Relaxed point defects in HgNa2O2 (I4/mmm)

Each is one defect in a periodic cell, named by the atoms that it adds and removes. Nearby atoms may have rearranged, and its site needn't be the most stable one. Unless it was free, the lattice is the bulk crystal's, which may come from another functional.

One O vacancy (Hg13Na26O25), relaxed in r2SCAN:
64
Lattice="-8.4691 1.6938 -6.6478 -1.6938 -8.4691 -6.6478 -1.6938 -8.4691 6.6478" pbc="T T T"
Na -10.171 -10.17 -8.978
Na -6.768 -6.783 -8.978
O -8.493 -8.459 -8.633
O -5.115 -8.477 -8.6
O -8.479 -5.105 -8.633
O -8.461 -1.727 -8.6
Hg -8.458 -8.468 -6.651
Hg -8.47 -5.07 -6.651
Hg -8.463 -11.842 -6.633
Hg -5.047 -8.471 -6.623
Hg -5.096 -5.075 -6.633
Hg -8.467 -1.66 -6.623
Hg -1.694 -8.469 -6.434
O -5.101 -11.879 -4.654
O -8.449 -11.834 -4.654
O -8.439 -8.466 -4.676
O -8.472 -5.051 -4.676
O -5.104 -5.061 -4.654
O -5.059 -1.714 -4.654
O -8.535 -15.247 -4.637
O -5.015 -8.466 -4.637
O -1.691 -5.147 -4.637
O -8.472 -1.628 -4.637
Na -6.776 -13.565 -4.269
Na -10.072 -13.461 -4.283
Na -3.478 -10.252 -4.283
Na -10.155 -10.15 -4.268
Na -6.774 -10.148 -4.269
Na -6.788 -6.768 -4.268
Na -3.477 -6.685 -4.283
Na -6.79 -3.387 -4.269
Na -3.373 -3.389 -4.269
Na -6.686 -0.09 -4.283
Na -5.037 -15.296 -2.31
Na -5.094 -11.874 -2.328
Na -8.457 -11.84 -2.328
Na -5.088 -8.461 -2.33
Na -8.513 -8.418 -2.31
Na -8.52 -5.126 -2.31
Na -5.098 -5.069 -2.328
Na -1.686 -5.075 -2.33
Na -5.064 -1.706 -2.328
Na -1.642 -1.649 -2.31
Na -1.694 -8.469 -2.211
O -6.784 -13.554 -1.96
O -3.395 -13.517 -1.952
O -6.767 -10.159 -1.96
O -3.378 -10.139 -1.986
O -6.742 -6.768 -1.952
O -3.364 -6.785 -1.986
O -6.779 -3.379 -1.96
O -3.384 -3.396 -1.96
Hg -3.389 -13.585 0.025
Hg -6.761 -10.169 0.015
Hg -3.387 -10.174 -0.003
Hg -6.809 -6.773 0.025
Hg -3.399 -6.776 -0.003
Hg -3.394 -3.402 0.015
O -3.385 -10.193 1.972
O -3.418 -6.778 1.972
Na -5.069 -8.477 2.38
Na -1.694 -8.469 2.376
Na -1.702 -5.094 2.38
O -1.694 -8.469 4.663
